Relaxed point defects in AgB3O5 (Pna21)

Each is one defect in a periodic cell, named by the atoms that it adds and removes. Nearby atoms may have rearranged, and its site needn't be the most stable one. Unless it was free, the lattice is the bulk crystal's, which may come from another functional.

One interstitial B atom (Ag12B37O60, charge +3), loosely relaxed in r2SCAN:
109
Lattice="0 -8.3162 -3.8739 -10.3509 0 0 0 8.3162 -7.7477" pbc="T T T"
O -5.861 -0.021 -10.763
O -3.806 1.25 -10.81
O -8.184 -0.949 -10.558
B -6.999 -0.508 -9.974
B -4.825 0.812 -9.954
B -10.061 3.355 -9.926
O -7.721 1.189 -9.654
O -0.308 2.111 -9.5
Ag -0.905 -0.844 -9.394
O -5.507 1.966 -9.351
O -2.39 3.236 -9.236
B -1.653 2.114 -9.099
B -6.809 2.152 -9.085
O -1.368 5.396 -8.854
O -1.371 -2.994 -8.823
O -6.591 -1.127 -8.832
O -4.375 -0.077 -8.84
O -9.574 4.218 -8.818
O -2.086 0.933 -8.58
O -7.239 3.282 -8.525
B -5.444 -0.815 -8.052
B -5.396 7.435 -8.074
B -0.276 -3.367 -8.026
B -0.306 5.02 -8.02
B -3.208 0.342 -7.878
B -8.405 3.821 -7.836
Ag -4.276 3.403 -7.656
O -4.787 -2.025 -7.57
Ag -9.597 0.729 -7.612
O -4.774 6.228 -7.591
O -9.995 -2.156 -7.511
O -9.991 6.211 -7.498
O -7.906 -3.242 -7.327
O -2.707 -0.92 -7.31
O -2.737 7.416 -7.292
B -8.657 -2.125 -7.176
B -3.45 -2.048 -7.18
O -7.918 5.057 -7.243
B -3.446 6.265 -7.174
B -8.667 6.171 -7.134
O -0.719 -4.256 -6.855
O -5.919 0.077 -6.923
O -3.778 1.218 -6.925
O -8.963 2.898 -6.92
O -0.732 4.095 -6.889
O -3.029 -3.237 -6.661
O -8.232 -0.907 -6.706
O -3.016 5.091 -6.646
B -10.023 -5.019 -6.085
B -4.881 0.853 -6.135
B -10.049 3.285 -6.103
B -1.919 -3.827 -5.952
Ag -5.848 -3.426 -6.04
B -7.116 -0.351 -5.989
B -1.919 4.475 -5.949
Ag -0.84 -0.747 -5.788
Ag -5.938 4.842 -5.778
O -5.732 -6.376 -5.605
O -5.528 2.028 -5.59
O -0.383 2.091 -5.603
O -0.314 -6.158 -5.445
O -2.44 -5.089 -5.388
O -7.594 0.889 -5.361
O -2.445 3.218 -5.404
B -1.675 -6.182 -5.194
B -6.857 2.022 -5.209
B -1.717 2.092 -5.224
O -6.555 -1.281 -5.059
B -6.887 -6.08 -4.99
O -1.376 -2.945 -4.965
O -4.439 -0.087 -4.987
O -9.544 -4.009 -4.937
O -9.596 4.155 -4.928
O -7.196 -4.769 -4.764
O -2.114 -7.394 -4.718
O -2.16 0.926 -4.671
O -7.291 3.208 -4.698
O -7.708 -6.994 -4.317
B -5.431 -0.953 -4.32
B -0.29 -3.274 -4.158
B -8.349 -4.242 -4.124
B -3.231 -7.971 -4.009
B -3.299 0.348 -4.009
Ag -9.565 0.789 -3.967
B -8.395 3.793 -3.997
Ag -4.303 -4.911 -3.948
Ag -4.308 3.39 -3.935
Ag -10.153 -7.95 -3.812
O -4.811 -2.123 -3.731
O -10.024 -2.043 -3.628
O -2.805 -0.916 -3.429
O -7.957 -3.143 -3.32
B -3.489 -2.075 -3.315
B -8.723 -2.031 -3.223
B -8.2 -6.573 -3.115
O -8.872 -5.353 -3.059
O -3.901 1.232 -3.053
O -0.686 -4.209 -3.009
O -5.949 -0.049 -3.027
O -8.92 2.904 -2.981
O -3.037 -3.247 -2.777
O -8.206 -0.861 -2.725
B -6.919 -0.711 -2.263
B -4.945 0.811 -2.229
B -1.933 -3.812 -2.052
Ag -0.948 -0.757 -2.128
Ag -5.783 -3.492 -1.931
O -6.562 -1.226 -1.08
O -4.425 -0.065 -1.094

One interstitial B atom (Ag12B37O60, charge +2, atomic moments summing to 0.7 μB), loosely relaxed in r2SCAN:
109
Lattice="0 -8.3162 -3.8739 -10.3509 0 0 0 8.3162 -7.7477" pbc="T T T"
O -5.83 -0.047 -10.769
O -3.784 1.233 -10.816
O -8.121 -1.033 -10.551
B -7.02 -0.457 -9.955
B -4.821 0.801 -9.978
B -10.061 3.334 -9.94
O -7.707 1.082 -9.702
O -5.519 1.956 -9.411
O -0.335 2.156 -9.419
Ag -0.873 -0.826 -9.327
B -6.842 2.081 -9.177
O -2.428 3.257 -9.242
B -1.676 2.147 -9.062
O -1.348 5.394 -8.858
O -1.359 -2.986 -8.837
O -6.574 -1.098 -8.811
O -4.371 -0.058 -8.823
O -9.563 4.208 -8.84
O -7.282 3.2 -8.593
O -2.109 0.965 -8.55
B -5.392 7.428 -8.078
B -0.265 -3.353 -8.036
B -5.443 -0.792 -8.034
B -0.277 5.006 -8.034
B -3.22 0.364 -7.861
B -8.401 3.785 -7.878
Ag -9.548 0.733 -7.682
Ag -4.332 3.412 -7.689
O -4.751 6.217 -7.616
O -9.985 -2.145 -7.507
O -4.797 -2.003 -7.528
O -9.954 6.165 -7.501
O -7.894 -3.223 -7.325
O -2.711 -0.898 -7.285
O -7.881 5.009 -7.302
O -2.72 7.412 -7.312
B -8.648 -2.11 -7.167
B -3.457 -2.024 -7.159
B -8.624 6.132 -7.154
B -3.425 6.259 -7.193
O -0.715 -4.229 -6.87
O -5.92 0.098 -6.895
O -3.789 1.241 -6.903
O -8.967 2.888 -6.931
O -0.729 4.08 -6.897
O -3.024 -3.22 -6.665
O -8.228 -0.898 -6.679
O -3.003 5.084 -6.66
B -10.025 -5.011 -6.101
B -4.885 0.871 -6.111
B -10.046 3.284 -6.11
B -1.914 -3.813 -5.961
Ag -5.864 -3.422 -5.995
B -7.112 -0.33 -5.967
B -1.908 4.477 -5.958
Ag -0.817 -0.727 -5.785
Ag -5.961 4.915 -5.784
O -5.69 -6.342 -5.564
O -5.523 2.048 -5.564
O -0.37 2.097 -5.582
O -0.335 -6.172 -5.546
O -2.436 -5.074 -5.396
O -2.436 3.229 -5.389
O -7.595 0.912 -5.342
B -1.679 -6.182 -5.242
B -6.855 2.044 -5.199
B -1.704 2.107 -5.21
O -1.367 -2.936 -4.974
O -6.554 -1.26 -5.034
O -4.436 -0.068 -4.966
B -6.872 -6.102 -4.936
O -9.551 -4.048 -4.923
O -9.583 4.173 -4.942
O -7.192 -4.788 -4.72
O -2.155 0.942 -4.66
O -7.286 3.237 -4.707
O -7.695 -7.043 -4.385
B -5.437 -0.918 -4.287
B -0.284 -3.288 -4.167
B -8.362 -4.323 -4.055
B -3.225 -7.978 -4.03
B -3.289 0.364 -3.993
B -8.389 3.816 -4.003
Ag -4.291 -4.9 -3.935
Ag -9.557 0.796 -3.918
Ag -4.319 3.425 -3.933
Ag -10.28 -7.919 -3.743
O -4.816 -2.084 -3.696
O -10.013 -2.056 -3.641
O -2.797 -0.899 -3.412
O -7.97 -3.179 -3.287
B -3.49 -2.052 -3.293
B -8.443 -6.798 -3.22
B -8.716 -2.058 -3.224
O -8.886 -5.399 -3.057
O -0.698 -4.214 -3.015
O -5.965 -0.009 -3.013
O -3.898 1.25 -3.046
O -8.914 2.931 -2.996
O -3.029 -3.227 -2.777
O -8.198 -0.88 -2.739
B -6.928 -0.695 -2.252
B -4.945 0.841 -2.212
B -1.926 -3.805 -2.058
Ag -0.898 -0.767 -2.131
Ag -5.844 -3.511 -1.936
O -6.544 -1.245 -1.098
O -4.42 -0.067 -1.104
O -2.126 0.925 -0.886

O in place of one Ag atom (Ag11B36O61, charge +1, atomic moments summing to 1.9 μB), relaxed in r2SCAN:
108
Lattice="0 -8.3162 -3.8739 -10.3509 0 0 0 8.3162 -7.7477" pbc="T T T"
O -3.823 1.207 -10.76
O -5.96 0.058 -10.736
O -8.28 -0.92 -10.441
B -4.909 0.834 -9.953
B -10.046 3.266 -9.978
B -7.159 -0.335 -9.785
Ag -0.742 -0.671 -9.742
O -5.542 2.036 -9.417
O -0.361 2.098 -9.425
O -7.614 0.927 -9.17
O -2.439 3.21 -9.222
B -6.878 2.05 -9.052
B -1.688 2.085 -9.075
O -1.372 -2.906 -8.859
O -6.566 -1.223 -8.818
O -4.431 -0.074 -8.8
O -9.613 4.206 -8.804
O -1.409 5.344 -8.827
O -2.124 0.885 -8.587
O -7.296 3.258 -8.557
B -0.283 -3.255 -8.062
B -5.474 -0.853 -8.026
B -0.287 4.966 -8.012
B -5.5 7.465 -8.003
B -3.243 0.322 -7.873
B -8.421 3.837 -7.869
Ag -9.547 0.758 -7.804
Ag -4.386 3.419 -7.77
O -9.988 -2.076 -7.501
O -4.831 -2.043 -7.467
O -10.033 6.203 -7.52
O -4.839 6.272 -7.455
O -7.907 -3.191 -7.292
O -2.745 -0.934 -7.272
O -7.949 5.106 -7.291
O -2.749 7.367 -7.273
B -8.65 -2.066 -7.143
B -3.496 -2.05 -7.12
B -8.687 6.244 -7.129
B -3.503 6.249 -7.103
O -0.739 -4.18 -6.88
O -5.912 0.078 -6.861
O -3.775 1.226 -6.904
O -8.961 2.937 -6.891
O -0.751 4.076 -6.865
O -3.054 -3.251 -6.627
O -8.222 -0.882 -6.615
O -3.064 5.045 -6.622
B -10.013 -4.879 -6.149
B -4.845 0.851 -6.082
B -10.037 3.317 -6.082
B -7.066 -0.335 -5.95
B -1.935 -3.79 -5.922
B -1.932 4.488 -5.919
Ag -5.996 -3.432 -5.78
Ag -0.81 -0.708 -5.831
Ag -6.013 4.937 -5.85
O -0.472 -6.232 -5.714
O -5.511 -6.283 -5.54
O -5.497 2.052 -5.541
O -0.305 2.131 -5.485
O -7.577 0.962 -5.356
O -2.411 -5.057 -5.297
O -2.401 3.227 -5.307
B -6.856 -6.301 -5.184
B -1.824 -6.246 -5.196
B -6.824 2.096 -5.203
B -1.652 2.109 -5.145
O -1.382 -2.911 -4.961
O -6.537 -1.204 -4.966
O -9.58 4.268 -4.951
O -9.643 -4.149 -4.938
O -4.387 -0.055 -4.923
O -2.169 -7.415 -4.669
O -7.293 -5.097 -4.693
O -2.08 0.906 -4.656
O -7.276 3.284 -4.71
B -5.448 -0.84 -4.152
B -0.313 -3.32 -4.145
B -3.288 -8.006 -3.969
B -8.399 -4.549 -3.964
B -3.215 0.334 -3.969
Ag -9.226 0.806 -3.974
B -8.396 3.889 -4.026
Ag -4.383 3.432 -3.873
Ag -4.444 -4.906 -3.819
O -10 -2.139 -3.608
O -4.806 -2.048 -3.638
O -7.912 -3.245 -3.449
O -2.728 -0.936 -3.363
B -8.655 -2.129 -3.279
B -3.483 -2.064 -3.258
O -8.965 -5.396 -3.017
O -0.766 -4.238 -3.002
O -5.897 0.054 -2.998
O -3.765 1.225 -3
O -8.956 2.99 -3.048
O -3.056 -3.268 -2.77
O -8.201 -0.924 -2.806
B -4.87 0.843 -2.207
B -1.946 -3.873 -2.09
O -10.224 0.81 -2.115
B -7.104 -0.331 -2.049
Ag -6.014 -3.4 -1.922
Ag -0.906 -0.994 -1.746
O -7.589 0.91 -1.497
O -6.566 -1.24 -1.088
O -4.435 -0.084 -1.043

O in place of one Ag atom (Ag11B36O61, charge -1), relaxed in r2SCAN:
108
Lattice="0 -8.3162 -3.8739 -10.3509 0 0 0 8.3162 -7.7477" pbc="T T T"
O -5.959 0.052 -10.732
O -3.85 1.233 -10.746
O -8.264 -0.946 -10.443
B -10.046 3.264 -9.992
B -4.926 0.838 -9.947
Ag -0.651 -0.59 -9.847
B -7.158 -0.353 -9.786
O -5.566 2.03 -9.408
O -0.366 2.103 -9.425
O -7.629 0.903 -9.166
O -2.444 3.221 -9.245
B -1.695 2.102 -9.079
B -6.901 2.03 -9.047
O -1.371 -2.892 -8.861
O -1.391 5.357 -8.852
O -6.559 -1.235 -8.819
O -4.439 -0.067 -8.799
O -9.608 4.206 -8.816
O -2.138 0.914 -8.574
O -7.316 3.234 -8.555
B -0.29 -3.26 -8.063
B -5.481 -0.844 -8.019
B -0.295 4.996 -8.042
B -5.471 7.459 -7.998
B -3.252 0.35 -7.872
B -8.437 3.832 -7.875
Ag -4.368 3.445 -7.758
Ag -9.572 0.747 -7.748
O -9.985 -2.082 -7.516
O -4.83 -2.027 -7.46
O -10.013 6.173 -7.492
O -4.805 6.289 -7.435
O -7.919 -3.214 -7.294
O -2.754 -0.896 -7.262
O -7.929 5.087 -7.302
O -2.74 7.419 -7.242
B -8.654 -2.085 -7.146
B -3.495 -2.016 -7.114
B -8.682 6.216 -7.129
B -3.47 6.29 -7.093
O -0.752 -4.171 -6.883
O -5.935 0.085 -6.872
O -3.811 1.254 -6.914
O -8.984 2.939 -6.899
O -0.769 4.084 -6.874
O -3.044 -3.205 -6.624
O -8.225 -0.9 -6.625
O -3.042 5.079 -6.627
B -10.041 -4.928 -6.133
B -4.883 0.864 -6.094
B -10.068 3.318 -6.098
B -1.929 -3.773 -5.927
B -7.101 -0.323 -5.932
B -1.924 4.51 -5.927
Ag -6.021 -3.445 -5.778
Ag -0.785 -0.725 -5.811
Ag -6.002 4.908 -5.828
O -5.501 -6.284 -5.597
O -0.482 -6.146 -5.647
O -5.528 2.052 -5.539
O -0.358 2.133 -5.546
O -2.462 -5.017 -5.332
O -7.603 0.935 -5.337
O -2.429 3.254 -5.311
B -6.839 -6.34 -5.199
B -1.809 -6.179 -5.163
B -6.864 2.06 -5.188
B -1.689 2.123 -5.184
O -1.35 -2.909 -4.963
O -6.545 -1.221 -4.982
O -4.415 -0.056 -4.955
O -9.603 4.25 -4.953
O -9.604 -4.142 -4.949
O -7.29 -5.142 -4.709
O -2.126 0.917 -4.717
O -7.305 3.26 -4.705
O -2.197 -7.327 -4.633
B -0.264 -3.325 -4.16
B -5.455 -0.859 -4.173
B -3.275 -7.964 -3.957
B -8.394 -4.574 -3.984
B -3.233 0.324 -4.014
B -8.428 3.846 -4.013
Ag -9.52 0.667 -3.92
Ag -4.438 -4.906 -3.837
Ag -4.381 3.433 -3.837
O -4.806 -2.078 -3.684
O -9.933 -2.17 -3.641
O -7.865 -3.296 -3.447
O -2.745 -0.946 -3.448
B -8.604 -2.167 -3.267
B -3.479 -2.072 -3.303
O -8.988 2.964 -3.052
O -8.961 -5.411 -3.022
O -0.75 -4.243 -3.018
O -5.873 0.011 -3.002
O -3.762 1.203 -3.027
O -3.045 -3.261 -2.789
O -8.148 -1 -2.757
B -4.857 0.825 -2.228
B -1.926 -3.845 -2.084
B -7.077 -0.391 -2.035
Ag -5.997 -3.437 -1.915
Ag -0.854 -0.832 -1.905
O -10.002 0.973 -1.608
O -7.511 0.838 -1.447
O -6.508 -1.293 -1.079
O -4.422 -0.067 -1.036

O in place of one Ag atom (Ag11B36O61, charge -3), loosely relaxed in r2SCAN:
108
Lattice="0 -8.3162 -3.8739 -10.3509 0 0 0 8.3162 -7.7477" pbc="T T T"
Ag -10.142 0.539 -11.086
O -5.956 0.038 -10.729
O -3.871 1.254 -10.726
O -8.213 -1.041 -10.428
B -10.043 3.323 -9.961
B -4.93 0.827 -9.93
B -7.145 -0.413 -9.783
O -5.601 1.993 -9.378
O -0.369 2.123 -9.444
O -2.453 3.222 -9.288
O -7.657 0.839 -9.172
B -1.709 2.104 -9.086
B -6.935 1.969 -9.023
O -1.418 -2.915 -8.831
O -6.518 -1.27 -8.814
O -4.422 -0.069 -8.794
O -9.628 4.19 -8.78
O -1.415 5.334 -8.788
O -2.126 0.959 -8.519
O -7.366 3.157 -8.525
B -0.329 -3.239 -8.05
B -5.46 -0.838 -8.01
B -0.331 4.983 -7.959
B -5.456 7.475 -8.021
B -3.227 0.381 -7.842
Ag -9.742 0.644 -7.791
Ag -4.348 3.475 -7.775
B -8.468 3.779 -7.842
O -10.008 -2.06 -7.528
O -4.786 6.308 -7.474
O -4.803 -1.989 -7.424
O -7.959 -3.221 -7.288
O -7.917 5.025 -7.301
O -10.048 6.029 -7.27
B -8.69 -2.084 -7.158
O -2.741 -0.832 -7.193
O -2.735 7.46 -7.247
B -3.466 -1.955 -7.067
B -8.717 6.13 -7.071
B -3.447 6.332 -7.098
O -0.767 -4.135 -6.855
O -5.968 0.119 -6.902
O -3.859 1.298 -6.929
O -9.038 2.893 -6.876
O -0.836 4.011 -6.848
O -8.242 -0.895 -6.652
O -3.035 -3.14 -6.572
O -3.06 5.107 -6.609
B -10.101 -4.971 -6.086
B -4.931 0.897 -6.123
B -10.117 3.285 -6.064
B -1.921 -3.738 -5.902
B -7.139 -0.311 -5.946
B -1.955 4.516 -5.897
Ag -6.025 -3.457 -5.816
Ag -5.985 4.879 -5.848
O -5.498 -6.269 -5.631
O -0.449 -6.076 -5.539
Ag -0.561 -0.651 -5.516
O -5.578 2.06 -5.538
O -0.397 2.117 -5.491
B -6.836 -6.334 -5.251
O -2.495 -4.962 -5.319
O -7.637 0.915 -5.312
O -2.486 3.247 -5.294
B -1.748 -6.096 -5.151
B -6.916 2.047 -5.173
B -1.733 2.119 -5.181
O -6.534 -1.229 -5.046
O -4.452 -0.046 -4.993
O -9.566 -4.119 -4.938
O -1.317 -2.881 -4.932
O -9.638 4.238 -4.941
O -2.203 0.906 -4.79
O -7.299 -5.164 -4.723
O -7.35 3.247 -4.687
O -2.227 -7.234 -4.614
B -0.214 -3.303 -4.158
B -5.466 -0.867 -4.217
B -3.29 0.35 -4.076
B -8.396 -4.574 -3.997
B -8.481 3.832 -4.002
B -3.249 -7.923 -3.94
Ag -4.441 -4.908 -3.831
Ag -4.372 3.49 -3.826
O -9.839 -2.166 -3.688
O -4.839 -2.107 -3.736
O -2.832 -0.942 -3.499
O -7.818 -3.34 -3.43
B -8.523 -2.175 -3.31
B -3.528 -2.091 -3.331
Ag -9.601 0.673 -3.349
O -3.764 1.228 -3.067
O -8.966 -5.397 -3.006
O -0.723 -4.19 -2.992
O -5.829 0.012 -3.028
O -9.024 2.954 -3.036
O -7.956 -1.027 -2.944
O -3.047 -3.231 -2.774
Ag -1.156 -0.766 -2.185
B -4.839 0.84 -2.249
B -1.919 -3.817 -2.058
B -7.041 -0.396 -2.1
Ag -6.028 -3.465 -1.843
O -7.519 0.858 -1.552
O -9.778 -0.392 -1.292
O -6.495 -1.266 -1.103
O -4.419 -0.027 -1.048

O in place of one Ag atom (Ag11B36O61, charge -2, atomic moments summing to 0.9 μB), loosely relaxed in r2SCAN:
108
Lattice="0 -8.3162 -3.8739 -10.3509 0 0 0 8.3162 -7.7477" pbc="T T T"
Ag -9.86 0.743 -11.144
O -5.954 0.049 -10.732
O -3.849 1.244 -10.738
O -8.225 -1.009 -10.412
B -4.914 0.832 -9.937
B -10.051 3.354 -9.932
B -7.136 -0.391 -9.777
O -5.576 2.014 -9.388
O -0.358 2.149 -9.409
O -2.451 3.219 -9.263
O -7.639 0.874 -9.175
B -1.698 2.101 -9.063
B -6.91 2.001 -9.025
O -1.427 -2.926 -8.827
O -6.523 -1.252 -8.813
O -4.417 -0.064 -8.796
O -9.62 4.223 -8.774
O -1.42 5.348 -8.785
O -2.113 0.946 -8.514
O -7.342 3.194 -8.524
B -0.335 -3.25 -8.048
B -5.457 -0.835 -8.012
B -5.474 7.479 -8.03
B -0.33 4.997 -7.948
B -3.221 0.368 -7.845
Ag -9.677 0.683 -7.769
Ag -4.354 3.453 -7.76
B -8.454 3.808 -7.835
O -10.015 -2.074 -7.511
O -4.816 6.296 -7.486
O -4.809 -2.005 -7.443
O -7.957 -3.227 -7.287
O -7.923 5.055 -7.281
O -10.055 6.078 -7.298
O -2.749 7.428 -7.258
B -8.69 -2.092 -7.151
O -2.745 -0.865 -7.203
B -3.476 -1.988 -7.08
B -8.722 6.159 -7.058
B -3.476 6.309 -7.104
O -0.775 -4.158 -6.856
O -5.954 0.111 -6.896
O -3.837 1.278 -6.914
O -9.022 2.914 -6.879
O -0.826 4.028 -6.849
O -3.055 -3.18 -6.577
O -8.241 -0.903 -6.646
O -3.082 5.086 -6.606
B -10.106 -4.987 -6.099
B -4.914 0.884 -6.113
B -10.105 3.293 -6.065
B -1.934 -3.773 -5.903
B -7.131 -0.317 -5.943
B -1.962 4.506 -5.895
Ag -6.025 -3.453 -5.822
Ag -6.001 4.89 -5.824
Ag -0.695 -0.7 -5.704
O -5.523 -6.278 -5.614
O -0.432 -6.133 -5.579
O -5.565 2.051 -5.53
O -0.379 2.113 -5.494
B -6.867 -6.32 -5.259
O -2.476 -5.01 -5.311
O -7.635 0.913 -5.317
O -2.476 3.227 -5.3
B -1.733 -6.147 -5.166
B -6.908 2.041 -5.173
B -1.715 2.109 -5.172
O -6.525 -1.233 -5.04
O -4.432 -0.056 -4.978
O -9.595 -4.127 -4.933
O -1.352 -2.898 -4.935
O -9.637 4.238 -4.94
O -7.319 -5.149 -4.719
O -2.163 0.894 -4.74
O -7.343 3.243 -4.688
O -2.19 -7.3 -4.63
B -0.245 -3.297 -4.161
B -5.46 -0.867 -4.21
B -8.414 -4.546 -4.001
B -3.276 0.34 -4.047
B -8.476 3.828 -4.002
B -3.244 -7.95 -3.944
Ag -4.432 -4.918 -3.845
Ag -4.369 3.462 -3.839
O -9.885 -2.136 -3.701
O -4.84 -2.102 -3.711
O -7.853 -3.304 -3.45
O -2.815 -0.949 -3.462
Ag -9.671 0.659 -3.459
B -8.558 -2.141 -3.34
B -3.528 -2.093 -3.309
O -8.967 -5.369 -2.986
O -0.734 -4.18 -2.978
O -8.006 -0.978 -2.974
O -5.847 0.022 -3.033
O -3.769 1.224 -3.05
O -9.024 2.942 -3.042
O -3.063 -3.245 -2.757
B -4.852 0.837 -2.24
Ag -1.144 -0.844 -2.06
B -7.061 -0.372 -2.126
B -1.933 -3.829 -2.046
Ag -6.042 -3.437 -1.858
O -7.575 0.883 -1.588
O -9.696 -0.467 -1.219
O -6.53 -1.237 -1.114
O -4.427 -0.036 -1.052

O in place of one B atom (Ag12B35O61, charge +1), loosely relaxed in r2SCAN:
108
Lattice="0 -8.3162 -3.8739 -10.3509 0 0 0 8.3162 -7.7477" pbc="T T T"
O -5.932 0.026 -10.763
O -3.803 1.21 -10.792
O -8.229 -0.952 -10.513
B -4.883 0.821 -9.985
B -10.056 3.282 -9.977
B -7.107 -0.365 -9.821
Ag -0.839 -0.756 -9.729
O -0.359 2.08 -9.492
O -5.535 2.013 -9.448
O -7.615 0.899 -9.239
O -2.425 3.223 -9.24
B -6.866 2.018 -9.086
B -1.693 2.089 -9.105
O -1.374 -2.94 -8.865
O -6.554 -1.245 -8.843
O -4.423 -0.08 -8.822
O -9.615 4.148 -8.802
O -1.366 5.366 -8.849
O -2.122 0.901 -8.592
O -7.301 3.215 -8.587
B -0.288 -3.302 -8.053
B -5.515 7.477 -8.095
B -5.466 -0.862 -8.04
B -0.293 4.967 -8.033
B -3.24 0.319 -7.888
B -8.413 3.783 -7.873
Ag -9.539 0.708 -7.78
Ag -4.369 3.381 -7.746
O -4.851 6.253 -7.605
O -9.995 -2.12 -7.492
O -4.807 -2.056 -7.512
O -9.992 6.156 -7.503
O -7.919 -3.245 -7.263
O -2.73 -0.94 -7.303
O -7.911 5.049 -7.306
O -2.78 7.371 -7.325
B -3.473 -2.061 -7.154
B -3.521 6.245 -7.192
B -8.66 -2.117 -7.119
B -8.657 6.171 -7.146
O -0.75 -4.238 -6.904
O -5.914 0.035 -6.867
O -3.783 1.201 -6.91
O -8.967 2.9 -6.896
O -0.753 4.055 -6.875
O -3.044 -3.258 -6.651
O -3.074 5.061 -6.655
O -8.222 -0.926 -6.616
B -10.081 -5.049 -6.151
B -4.862 0.829 -6.095
B -10.035 3.306 -6.081
B -1.934 -3.842 -5.961
B -7.097 -0.346 -5.927
B -1.94 4.481 -5.949
Ag -5.92 -3.338 -5.81
Ag -0.821 -0.736 -5.841
Ag -5.962 4.903 -5.842
O -0.368 -6.245 -5.627
O -5.511 2.037 -5.575
O -5.47 -6.171 -5.547
O -0.314 2.116 -5.467
O -2.416 -5.089 -5.351
O -7.593 0.945 -5.382
O -2.424 3.216 -5.358
B -1.7 -6.233 -5.229
B -6.787 -6.148 -5.163
B -6.84 2.063 -5.218
B -1.677 2.104 -5.167
O -9.622 -4.156 -4.963
O -1.371 -2.947 -4.984
O -9.575 4.238 -4.954
O -6.556 -1.197 -4.921
O -4.413 -0.059 -4.919
O -7.268 -4.955 -4.701
O -2.102 0.902 -4.69
O -7.276 3.254 -4.708
B -0.329 -3.394 -4.185
B -8.473 -4.552 -4.075
B -5.485 -0.793 -4.109
B -3.265 -7.991 -4.021
B -3.232 0.342 -3.986
B -8.397 3.838 -4.017
Ag -9.42 0.834 -3.949
Ag -4.383 3.437 -3.917
Ag -9.538 -7.605 -3.85
Ag -4.325 -4.878 -3.826
O -10.003 -2.122 -3.714
O -7.946 -3.186 -3.496
O -4.845 -1.971 -3.515
O -2.725 -0.914 -3.388
B -3.498 -2.014 -3.212
O -8.963 2.913 -3.062
O -8.952 -5.38 -3.049
O -0.742 -4.23 -3.014
O -5.948 0.192 -3.009
O -3.772 1.258 -3.035
O -3.056 -3.231 -2.754
O -8.89 -2.461 -2.837
O -8.363 -0.49 -2.8
B -4.868 0.913 -2.228
B -1.944 -3.826 -2.058
B -7.155 -0.163 -2.058
Ag -5.981 -3.413 -1.89
Ag -0.762 -0.742 -1.913
O -7.55 1.063 -1.356
O -6.632 -1.161 -1.17
O -4.457 -0.032 -1.093
O -2.131 0.899 -0.837

O in place of one B atom (Ag12B35O61, charge -1), loosely relaxed in r2SCAN:
108
Lattice="0 -8.3162 -3.8739 -10.3509 0 0 0 8.3162 -7.7477" pbc="T T T"
O -3.795 1.24 -10.805
O -5.905 0.067 -10.729
O -8.228 -0.92 -10.459
B -4.861 0.861 -9.978
B -10.023 3.36 -9.98
B -7.095 -0.327 -9.793
Ag -0.847 -0.768 -9.647
O -0.324 2.15 -9.452
O -5.51 2.057 -9.441
O -7.587 0.944 -9.209
O -2.408 3.246 -9.23
B -6.845 2.072 -9.085
B -1.656 2.131 -9.087
O -1.346 -2.947 -8.875
O -6.522 -1.216 -8.843
O -4.386 -0.046 -8.831
O -9.582 4.242 -8.815
O -1.36 5.393 -8.828
O -2.084 0.928 -8.595
O -7.277 3.284 -8.614
B -0.271 -3.338 -8.057
B -5.435 -0.828 -8.045
B -0.282 5.005 -8.017
B -5.473 7.5 -8.036
B -3.207 0.348 -7.892
B -8.401 3.846 -7.893
Ag -4.398 3.457 -7.795
Ag -9.529 0.715 -7.734
O -9.973 -2.158 -7.483
O -4.789 -2.026 -7.533
O -4.828 6.27 -7.527
O -10.01 6.161 -7.392
O -7.898 -3.278 -7.294
O -2.703 -0.926 -7.319
O -7.903 5.095 -7.287
O -2.767 7.39 -7.289
B -3.456 -2.049 -7.187
B -3.495 6.259 -7.152
B -8.63 -2.146 -7.139
B -8.667 6.203 -7.097
O -0.76 -4.269 -6.942
O -5.875 0.071 -6.902
O -3.75 1.245 -6.933
O -8.941 2.931 -6.939
O -0.748 4.057 -6.899
O -3.049 -3.274 -6.74
O -8.166 -0.942 -6.692
O -3.05 5.063 -6.642
B -10.087 -5.084 -6.171
B -4.813 0.837 -6.102
B -10.03 3.284 -6.123
B -1.969 -3.889 -6.019
B -7.058 -0.359 -5.964
B -1.916 4.469 -5.955
Ag -5.914 -3.387 -5.831
Ag -0.76 -0.741 -5.779
Ag -5.978 4.899 -5.809
O -0.404 -6.255 -5.657
O -5.54 -6.247 -5.615
O -5.493 2.02 -5.564
O -0.309 2.093 -5.592
O -2.482 -5.139 -5.446
O -7.584 0.905 -5.401
O -2.394 3.216 -5.355
B -1.733 -6.261 -5.288
B -6.83 2.015 -5.211
B -1.635 2.096 -5.208
B -6.819 -6.203 -5.117
O -9.659 -4.186 -4.993
O -1.461 -3.025 -5.025
O -6.479 -1.222 -5.006
O -4.327 -0.075 -4.993
O -9.572 4.201 -4.966
O -7.268 -4.961 -4.728
O -2.063 0.91 -4.701
O -7.276 3.208 -4.713
B -0.344 -3.376 -4.264
O -8.661 -2.127 -4.211
B -8.466 -4.493 -4.07
B -5.448 -0.78 -4.135
B -3.271 -7.987 -4.037
B -3.197 0.342 -4.011
B -8.402 3.782 -4.016
Ag -4.345 -4.866 -3.862
O -10.077 -2.09 -3.877
Ag -4.384 3.395 -3.907
Ag -9.29 0.553 -3.783
Ag -9.746 -7.557 -3.73
O -4.793 -2.005 -3.593
O -8.111 -3.189 -3.44
O -2.694 -0.918 -3.403
B -3.462 -2.021 -3.241
O -5.857 0.145 -3.127
O -8.968 2.877 -3.07
O -8.943 -5.358 -3.047
O -0.729 -4.183 -3.012
O -3.746 1.238 -3.048
O -3.031 -3.225 -2.745
B -4.918 0.852 -2.33
B -1.911 -3.798 -2.057
Ag -6.149 -3.269 -2.059
O -8.752 -0.79 -1.963
Ag -0.685 -0.756 -1.927
B -7.633 -0.33 -1.455
O -4.449 -0.057 -1.08
O -7.604 1.037 -1.083
O -6.611 -1.169 -1.027
O -2.145 0.889 -0.85
